Relaxed surfaces of ReAu5Bi3Sb3As6 (P-3)

Miller indices refer to the conventional cell with roughly a = 9.3 Å, c = 11.1 Å. A slab's termination, or an adsorbate's site, needn't be the most stable one. Unless it was free, the lattice is the bulk crystal's, which may come from another functional.

A (10-11) slab (24 As, 20 Au, 12 Bi, 4 Re and 12 Sb atoms), relaxed in r2SCAN with the first 36 atoms held:
72
Lattice="9.3578 0 0 4.6789 13.6436 0 0 0 27.5532" pbc="T T F"
As 8.189 1.558 10.712
Sb 2.317 2.757 10.716
Sb 3.39 6.379 10.77
As 7.156 7.537 10.83
As 11.879 11.903 10.826
As 8.12 10.719 10.873
Au 9.333 12.972 11.447
Au 4.679 4.016 11.491
Au 9.358 4.016 11.491
Re 9.358 8.586 11.507
Au 4.703 8.704 11.534
Re 4.679 13.09 11.474
As 5.917 10.957 12.108
As 2.201 0.495 12.151
Sb 5.968 1.654 12.211
As 11.516 9.773 12.155
Sb 7.041 5.275 12.265
As 10.526 6.475 12.269
Bi 9.358 2.561 13.774
As 13.004 12.937 13.78
Bi 4.679 7.268 13.891
As 8.438 8.499 13.88
Bi 9.358 11.913 13.963
Sb 3.606 3.949 14.061
Au 11.668 10.621 14.632
Au 7.072 10.595 14.666
Au 2.339 1.609 14.75
Au 7.018 1.609 14.75
Au 2.286 6.267 14.835
Au 7.047 6.242 14.869
Sb 5.752 12.914 15.439
Bi 9.358 4.95 15.538
As 10.278 8.363 15.621
Bi 4.679 9.595 15.609
Bi 4.679 0.658 15.727
As 5.712 3.926 15.721
Bi 9.167 11.35 6.802
Bi 9.048 2.717 7.134
As 3.325 3.394 7.099
Sb 7.786 8.682 7.502
As 12.653 12.924 7.568
Au 1.97 1.505 8.208
Au 6.866 1.433 8.355
Au 2.748 5.432 8.367
Au 11.374 10.906 8.483
Au 6.669 10.906 8.56
Bi 4.404 0.086 8.717
Sb 5.476 3.795 8.685
Au 6.572 6.303 8.665
Bi 4.433 9.203 8.736
Bi 9.303 5.19 8.863
As 5.323 13.045 9.03
As 9.961 8.823 9.16
As 7.869 10.223 17.21
Sb 11.519 11.375 17.36
Sb 7.86 1.349 17.459
As 3.303 5.753 17.492
As 6.993 6.941 17.542
As 2.226 2.549 17.632
Re 4.545 3.606 17.718
Re 9.224 8.146 17.766
Au 4.502 12.616 17.906
Au 4.5 7.928 18.003
Au 9.103 3.634 18.074
Au 9.074 12.53 18.051
As 10.205 5.962 18.283
As 5.416 1.428 18.574
As 6.624 4.635 18.609
As 11.445 9.038 18.666
Sb 2.088 0.162 18.798
Sb 5.692 10.26 18.766
Bi 9.15 10.112 19.847

A (10-11) slab with CO2H added as an adsorbate (24 As, 20 Au, 12 Bi, 1 C, 1 H, 2 O, 4 Re and 12 Sb atoms), relaxed in r2SCAN with the first 55 atoms held:
76
Lattice="9.3578 0 0 4.6789 13.6436 0 0 0 27.5532" pbc="T T F"
Bi 9.15 10.112 6.457
Sb 2.088 0.162 7.505
Sb 5.692 10.26 7.538
As 11.445 9.038 7.638
As 5.416 1.428 7.729
As 6.624 4.635 7.694
As 10.205 5.962 8.02
Au 9.103 3.634 8.23
Au 4.5 7.928 8.3
Au 9.074 12.53 8.253
Au 4.502 12.616 8.397
Re 9.224 8.146 8.537
Re 4.545 3.606 8.585
As 2.226 2.549 8.671
Sb 7.86 1.349 8.844
As 3.303 5.753 8.811
As 6.993 6.941 8.762
Sb 11.519 11.375 8.943
As 7.869 10.223 9.093
Bi 4.679 0.658 10.576
As 5.712 3.926 10.582
As 10.278 8.363 10.683
Bi 4.679 9.595 10.694
Bi 9.358 4.95 10.766
Sb 5.752 12.914 10.864
Au 7.047 6.242 11.435
Au 2.286 6.267 11.469
Au 2.339 1.609 11.553
Au 7.018 1.609 11.553
Au 7.072 10.595 11.637
Au 11.668 10.621 11.671
Sb 3.606 3.949 12.242
Bi 9.358 11.913 12.34
Bi 4.679 7.268 12.412
As 8.438 8.499 12.423
Bi 9.358 2.561 12.53
As 13.004 12.937 12.524
Sb 7.041 5.275 14.039
As 10.526 6.475 14.034
Sb 5.968 1.654 14.092
As 11.516 9.773 14.149
As 2.201 0.495 14.152
As 5.917 10.957 14.195
Au 4.679 4.016 14.813
Au 9.358 4.016 14.813
Re 9.358 8.586 14.797
Au 4.703 8.704 14.769
Re 4.679 13.09 14.829
Au 9.333 12.972 14.856
As 8.12 10.719 15.43
Sb 3.39 6.379 15.533
As 7.156 7.537 15.473
As 11.879 11.903 15.477
As 8.189 1.558 15.591
Sb 2.317 2.757 15.587
As 10.102 8.545 17.193
As 5.362 13.007 17.249
Sb 5.44 3.984 17.528
Bi 4.355 0.15 17.576
Bi 8.821 4.73 17.647
Bi 4.803 8.91 17.641
Au 11.21 6.294 17.81
Au 6.519 6.502 17.764
Au 6.822 10.928 17.827
Au 11.242 10.993 17.783
Au 6.789 1.618 17.859
Au 1.85 1.608 18.052
As 2.886 4.027 18.543
As 12.665 13.153 18.702
Sb 7.974 8.692 18.898
Bi 9.017 2.16 19.618
Bi 9.149 11.442 19.585
H 4.6 5.437 20.164
C 3.057 4.374 20.531
O 4.073 5.154 20.93
O 2.259 3.925 21.302

A (10-11) slab with CO2H added as an adsorbate (24 As, 20 Au, 12 Bi, 1 C, 1 H, 2 O, 4 Re and 12 Sb atoms), relaxed in r2SCAN with the first 53 atoms held:
76
Lattice="9.3578 0 0 4.6789 13.6436 0 0 0 27.5532" pbc="T T F"
Bi 9.167 11.35 5.552
As 3.325 3.394 5.849
Bi 9.048 2.717 5.884
Sb 7.786 8.682 6.252
As 12.653 12.924 6.318
Au 1.97 1.505 6.958
Au 6.866 1.433 7.105
Au 2.748 5.432 7.117
Au 11.374 10.906 7.233
Au 6.669 10.906 7.31
Sb 5.476 3.795 7.435
Au 6.572 6.303 7.415
Bi 4.404 0.086 7.467
Bi 4.433 9.203 7.486
Bi 9.303 5.19 7.613
As 5.323 13.045 7.78
As 9.961 8.823 7.91
As 8.189 1.558 9.462
Sb 2.317 2.757 9.466
Sb 3.39 6.379 9.52
As 7.156 7.537 9.58
As 8.12 10.719 9.623
As 11.879 11.903 9.576
Au 4.679 4.016 10.241
Au 9.358 4.016 10.241
Au 9.333 12.972 10.197
Re 4.679 13.09 10.224
Re 9.358 8.586 10.257
Au 4.703 8.704 10.284
As 2.201 0.495 10.901
As 11.516 9.773 10.905
As 5.917 10.957 10.858
Sb 5.968 1.654 10.961
Sb 7.041 5.275 11.015
As 10.526 6.475 11.019
Bi 9.358 2.561 12.524
As 13.004 12.937 12.53
Bi 4.679 7.268 12.641
As 8.438 8.499 12.63
Bi 9.358 11.913 12.713
Sb 3.606 3.949 12.811
Au 7.072 10.595 13.416
Au 11.668 10.621 13.382
Au 2.339 1.609 13.5
Au 7.018 1.609 13.5
Au 7.047 6.242 13.619
Au 2.286 6.267 13.585
Sb 5.752 12.914 14.189
Bi 9.358 4.95 14.288
As 10.278 8.363 14.371
Bi 4.679 9.595 14.359
Bi 4.679 0.658 14.477
As 5.712 3.926 14.471
As 7.894 10.192 15.951
As 2.216 2.462 16.137
As 3.261 5.78 16.067
Sb 11.551 11.314 16.136
Sb 7.905 1.284 16.157
As 7.064 6.92 16.297
Re 9.278 8.126 16.529
Re 4.51 3.631 16.651
Au 9.203 3.56 16.723
Au 4.544 7.9 16.735
Au 4.545 12.552 16.661
Au 9.108 12.499 16.801
As 10.264 5.939 17.034
As 5.463 1.375 17.25
As 6.897 4.598 17.271
Sb 2.121 0.156 17.496
As 11.484 8.989 17.462
Sb 5.762 10.216 17.562
C 4.22 4.478 18.466
Bi 9.097 10.104 18.596
H 5.069 6.138 18.675
O 3.498 3.578 18.881
O 4.522 5.528 19.204

A (10-11) slab with CO2H added as an adsorbate (24 As, 20 Au, 12 Bi, 1 C, 1 H, 2 O, 4 Re and 12 Sb atoms), relaxed in r2SCAN with the first 55 atoms held:
76
Lattice="9.3578 0 0 4.6789 13.6436 0 0 0 27.5532" pbc="T T F"
Bi 9.15 10.112 6.457
Sb 2.088 0.162 7.505
Sb 5.692 10.26 7.538
As 11.445 9.038 7.638
As 5.416 1.428 7.729
As 6.624 4.635 7.694
As 10.205 5.962 8.02
Au 9.103 3.634 8.23
Au 4.5 7.928 8.3
Au 9.074 12.53 8.253
Au 4.502 12.616 8.397
Re 9.224 8.146 8.537
Re 4.545 3.606 8.585
As 2.226 2.549 8.671
Sb 7.86 1.349 8.844
As 3.303 5.753 8.811
As 6.993 6.941 8.762
Sb 11.519 11.375 8.943
As 7.869 10.223 9.093
Bi 4.679 0.658 10.576
As 5.712 3.926 10.582
As 10.278 8.363 10.683
Bi 4.679 9.595 10.694
Bi 9.358 4.95 10.766
Sb 5.752 12.914 10.864
Au 7.047 6.242 11.435
Au 2.286 6.267 11.469
Au 2.339 1.609 11.553
Au 7.018 1.609 11.553
Au 7.072 10.595 11.637
Au 11.668 10.621 11.671
Sb 3.606 3.949 12.242
Bi 9.358 11.913 12.34
Bi 4.679 7.268 12.412
As 8.438 8.499 12.423
Bi 9.358 2.561 12.53
As 13.004 12.937 12.524
Sb 7.041 5.275 14.039
As 10.526 6.475 14.034
Sb 5.968 1.654 14.092
As 11.516 9.773 14.149
As 2.201 0.495 14.152
As 5.917 10.957 14.195
Au 4.679 4.016 14.813
Au 9.358 4.016 14.813
Re 9.358 8.586 14.797
Au 4.703 8.704 14.769
Re 4.679 13.09 14.829
Au 9.333 12.972 14.856
As 8.12 10.719 15.43
Sb 3.39 6.379 15.533
As 7.156 7.537 15.473
As 11.879 11.903 15.477
As 8.189 1.558 15.591
Sb 2.317 2.757 15.587
Au 11.107 10.034 16.975
As 9.834 7.924 17.188
As 5.595 13.142 17.159
Sb 5.36 4.051 17.539
Bi 4.63 0.195 17.612
Bi 8.754 4.575 17.663
Bi 4.228 8.282 17.706
Au 6.908 10.892 17.72
Au 6.945 1.88 17.885
Au 11.27 5.922 17.901
Au 6.531 6.495 17.875
Au 1.989 1.735 18.072
As 12.944 13.476 18.692
As 3.046 3.932 18.918
Sb 7.91 8.619 18.877
Bi 10.856 11.658 19.171
C 5.779 10.901 19.482
O 4.789 10.226 19.674
Bi 9.195 2.145 19.84
H 6.938 12.242 20.147
O 6.18 11.732 20.465

A (10-11) slab with CO2H added as an adsorbate (24 As, 20 Au, 12 Bi, 1 C, 1 H, 2 O, 4 Re and 12 Sb atoms), relaxed in r2SCAN with the first 53 atoms held:
76
Lattice="9.3578 0 0 4.6789 13.6436 0 0 0 27.5532" pbc="T T F"
Bi 9.167 11.35 5.552
As 3.325 3.394 5.849
Bi 9.048 2.717 5.884
Sb 7.786 8.682 6.252
As 12.653 12.924 6.318
Au 1.97 1.505 6.958
Au 6.866 1.433 7.105
Au 2.748 5.432 7.117
Au 11.374 10.906 7.233
Au 6.669 10.906 7.31
Sb 5.476 3.795 7.435
Au 6.572 6.303 7.415
Bi 4.404 0.086 7.467
Bi 4.433 9.203 7.486
Bi 9.303 5.19 7.613
As 5.323 13.045 7.78
As 9.961 8.823 7.91
As 8.189 1.558 9.462
Sb 2.317 2.757 9.466
Sb 3.39 6.379 9.52
As 7.156 7.537 9.58
As 8.12 10.719 9.623
As 11.879 11.903 9.576
Au 4.679 4.016 10.241
Au 9.358 4.016 10.241
Au 9.333 12.972 10.197
Re 4.679 13.09 10.224
Re 9.358 8.586 10.257
Au 4.703 8.704 10.284
As 2.201 0.495 10.901
As 11.516 9.773 10.905
As 5.917 10.957 10.858
Sb 5.968 1.654 10.961
Sb 7.041 5.275 11.015
As 10.526 6.475 11.019
Bi 9.358 2.561 12.524
As 13.004 12.937 12.53
Bi 4.679 7.268 12.641
As 8.438 8.499 12.63
Bi 9.358 11.913 12.713
Sb 3.606 3.949 12.811
Au 7.072 10.595 13.416
Au 11.668 10.621 13.382
Au 2.339 1.609 13.5
Au 7.018 1.609 13.5
Au 7.047 6.242 13.619
Au 2.286 6.267 13.585
Sb 5.752 12.914 14.189
Bi 9.358 4.95 14.288
As 10.278 8.363 14.371
Bi 4.679 9.595 14.359
Bi 4.679 0.658 14.477
As 5.712 3.926 14.471
As 7.924 10.29 15.952
As 3.311 5.876 16.147
Sb 11.584 11.407 16.129
Sb 7.952 1.378 16.203
As 2.308 2.598 16.349
As 7.055 7.143 16.284
Re 4.569 3.728 16.591
Re 9.299 8.225 16.551
Au 4.582 12.66 16.684
Au 9.249 3.67 16.845
Au 4.531 8.033 16.788
Au 9.137 12.604 16.849
As 6.782 4.754 17.117
As 10.293 6.041 17.057
As 5.493 1.47 17.266
As 11.504 9.1 17.484
Sb 2.141 0.247 17.613
Sb 5.797 10.336 17.582
Bi 9.099 10.212 18.615
O 4.338 4.174 18.729
O 6.405 5.059 19.021
C 5.237 4.692 19.411
H 5.047 4.87 20.475

A (10-11) slab (24 As, 20 Au, 12 Bi, 4 Re and 12 Sb atoms), relaxed in r2SCAN with the first 55 atoms held:
72
Lattice="9.3578 0 0 4.6789 13.6436 0 0 0 27.5532" pbc="T T F"
Bi 9.15 10.112 6.457
Sb 2.088 0.162 7.505
Sb 5.692 10.26 7.538
As 11.445 9.038 7.638
As 5.416 1.428 7.729
As 6.624 4.635 7.694
As 10.205 5.962 8.02
Au 9.103 3.634 8.23
Au 4.5 7.928 8.3
Au 9.074 12.53 8.253
Au 4.502 12.616 8.397
Re 9.224 8.146 8.537
Re 4.545 3.606 8.585
As 2.226 2.549 8.671
Sb 7.86 1.349 8.844
As 3.303 5.753 8.811
As 6.993 6.941 8.762
Sb 11.519 11.375 8.943
As 7.869 10.223 9.093
Bi 4.679 0.658 10.576
As 5.712 3.926 10.582
As 10.278 8.363 10.683
Bi 4.679 9.595 10.694
Bi 9.358 4.95 10.766
Sb 5.752 12.914 10.864
Au 7.047 6.242 11.435
Au 2.286 6.267 11.469
Au 2.339 1.609 11.553
Au 7.018 1.609 11.553
Au 7.072 10.595 11.637
Au 11.668 10.621 11.671
Sb 3.606 3.949 12.242
Bi 9.358 11.913 12.34
Bi 4.679 7.268 12.412
As 8.438 8.499 12.423
Bi 9.358 2.561 12.53
As 13.004 12.937 12.524
Sb 7.041 5.275 14.039
As 10.526 6.475 14.034
Sb 5.968 1.654 14.092
As 11.516 9.773 14.149
As 2.201 0.495 14.152
As 5.917 10.957 14.195
Au 4.679 4.016 14.813
Au 9.358 4.016 14.813
Re 9.358 8.586 14.797
Au 4.703 8.704 14.769
Re 4.679 13.09 14.829
Au 9.333 12.972 14.856
As 8.12 10.719 15.43
Sb 3.39 6.379 15.533
As 7.156 7.537 15.473
As 11.879 11.903 15.477
As 8.189 1.558 15.591
Sb 2.317 2.757 15.587
Au 11.066 10.047 16.967
As 9.811 7.926 17.204
As 5.471 13.034 17.259
Sb 5.302 3.916 17.539
Bi 4.494 0.102 17.589
Bi 8.69 4.473 17.638
Au 6.47 6.393 17.71
Bi 4.809 8.891 17.652
Au 11.184 5.843 17.79
Au 6.873 10.873 17.798
Au 6.861 1.701 17.872
Au 1.992 1.614 18.027
As 2.963 3.879 18.844
As 12.824 13.309 18.778
Sb 7.805 8.593 18.979
Bi 9.673 11.092 19.133
Bi 9.189 1.992 19.749

A (10-11) slab (24 As, 20 Au, 12 Bi, 4 Re and 12 Sb atoms), relaxed in HSE06+D4 with the first 53 atoms held:
72
Lattice="9.3578 0 0 4.6789 13.6436 0 0 0 27.5532" pbc="T T F"
Bi 9.167 11.35 5.552
As 3.325 3.394 5.849
Bi 9.048 2.717 5.884
Sb 7.786 8.682 6.252
As 12.653 12.924 6.318
Au 1.97 1.505 6.958
Au 6.866 1.433 7.105
Au 2.748 5.432 7.117
Au 11.374 10.906 7.233
Au 6.669 10.906 7.31
Sb 5.476 3.795 7.435
Au 6.572 6.303 7.415
Bi 4.404 0.086 7.467
Bi 4.433 9.203 7.486
Bi 9.303 5.19 7.613
As 5.323 13.045 7.78
As 9.961 8.823 7.91
As 8.189 1.558 9.462
Sb 2.317 2.757 9.466
Sb 3.39 6.379 9.52
As 7.156 7.537 9.58
As 8.12 10.719 9.623
As 11.879 11.903 9.576
Au 4.679 4.016 10.241
Au 9.358 4.016 10.241
Au 9.333 12.972 10.197
Re 4.679 13.09 10.224
Re 9.358 8.586 10.257
Au 4.703 8.704 10.284
As 2.201 0.495 10.901
As 11.516 9.773 10.905
As 5.917 10.957 10.858
Sb 5.968 1.654 10.961
Sb 7.041 5.275 11.015
As 10.526 6.475 11.019
Bi 9.358 2.561 12.524
As 13.004 12.937 12.53
Bi 4.679 7.268 12.641
As 8.438 8.499 12.63
Bi 9.358 11.913 12.713
Sb 3.606 3.949 12.811
Au 7.072 10.595 13.416
Au 11.668 10.621 13.382
Au 2.339 1.609 13.5
Au 7.018 1.609 13.5
Au 7.047 6.242 13.619
Au 2.286 6.267 13.585
Sb 5.752 12.914 14.189
Bi 9.358 4.95 14.288
As 10.278 8.363 14.371
Bi 4.679 9.595 14.359
Bi 4.679 0.658 14.477
As 5.712 3.926 14.471
As 7.764 10.077 15.892
Sb 11.369 11.236 16.038
As 3.16 5.588 16.115
Sb 7.706 1.231 16.156
As 2.061 2.431 16.159
As 6.84 6.787 16.24
Re 4.401 3.434 16.313
Re 9.069 7.98 16.408
Au 4.367 7.745 16.647
Au 4.289 12.484 16.593
Au 8.945 3.495 16.747
Au 8.952 12.346 16.652
As 10.081 5.796 16.958
Sb 6.64 13.631 17.189
As 5.269 1.286 17.262
As 6.411 4.476 17.317
As 11.322 8.869 17.265
Sb 5.516 10.115 17.344
Bi 9.104 9.832 18.502

A (10-11) slab with CO2H added as an adsorbate (24 As, 20 Au, 12 Bi, 1 C, 1 H, 2 O, 4 Re and 12 Sb atoms), relaxed in HSE06+D4 with the first 53 atoms held:
76
Lattice="9.3578 0 0 4.6789 13.6436 0 0 0 27.5532" pbc="T T F"
Bi 9.167 11.35 5.552
As 3.325 3.394 5.849
Bi 9.048 2.717 5.884
Sb 7.786 8.682 6.252
As 12.653 12.924 6.318
Au 1.97 1.505 6.958
Au 6.866 1.433 7.105
Au 2.748 5.432 7.117
Au 11.374 10.906 7.233
Au 6.669 10.906 7.31
Sb 5.476 3.795 7.435
Au 6.572 6.303 7.415
Bi 4.404 0.086 7.467
Bi 4.433 9.203 7.486
Bi 9.303 5.19 7.613
As 5.323 13.045 7.78
As 9.961 8.823 7.91
As 8.189 1.558 9.462
Sb 2.317 2.757 9.466
Sb 3.39 6.379 9.52
As 7.156 7.537 9.58
As 8.12 10.719 9.623
As 11.879 11.903 9.576
Au 4.679 4.016 10.241
Au 9.358 4.016 10.241
Au 9.333 12.972 10.197
Re 4.679 13.09 10.224
Re 9.358 8.586 10.257
Au 4.703 8.704 10.284
As 2.201 0.495 10.901
As 11.516 9.773 10.905
As 5.917 10.957 10.858
Sb 5.968 1.654 10.961
Sb 7.041 5.275 11.015
As 10.526 6.475 11.019
Bi 9.358 2.561 12.524
As 13.004 12.937 12.53
Bi 4.679 7.268 12.641
As 8.438 8.499 12.63
Bi 9.358 11.913 12.713
Sb 3.606 3.949 12.811
Au 7.072 10.595 13.416
Au 11.668 10.621 13.382
Au 2.339 1.609 13.5
Au 7.018 1.609 13.5
Au 7.047 6.242 13.619
Au 2.286 6.267 13.585
Sb 5.752 12.914 14.189
Bi 9.358 4.95 14.288
As 10.278 8.363 14.371
Bi 4.679 9.595 14.359
Bi 4.679 0.658 14.477
As 5.712 3.926 14.471
As 7.852 10.187 15.875
Sb 7.846 1.342 16.139
As 3.234 5.83 16.073
Sb 11.48 11.312 16.066
As 2.244 2.601 16.183
As 6.993 7.092 16.202
Re 4.513 3.718 16.523
Re 9.221 8.176 16.488
Au 4.411 12.597 16.599
Au 4.457 7.95 16.708
Au 9.078 12.509 16.729
Au 9.17 3.607 16.787
As 10.224 5.98 16.972
As 6.709 4.727 17.064
Sb 2.063 0.156 17.237
As 5.411 1.45 17.22
As 11.428 9.017 17.424
Sb 5.682 10.274 17.43
Bi 9.097 10.154 18.515
O 4.289 4.165 18.729
O 6.366 5.024 18.954
C 5.205 4.68 19.374
H 5.044 4.882 20.439
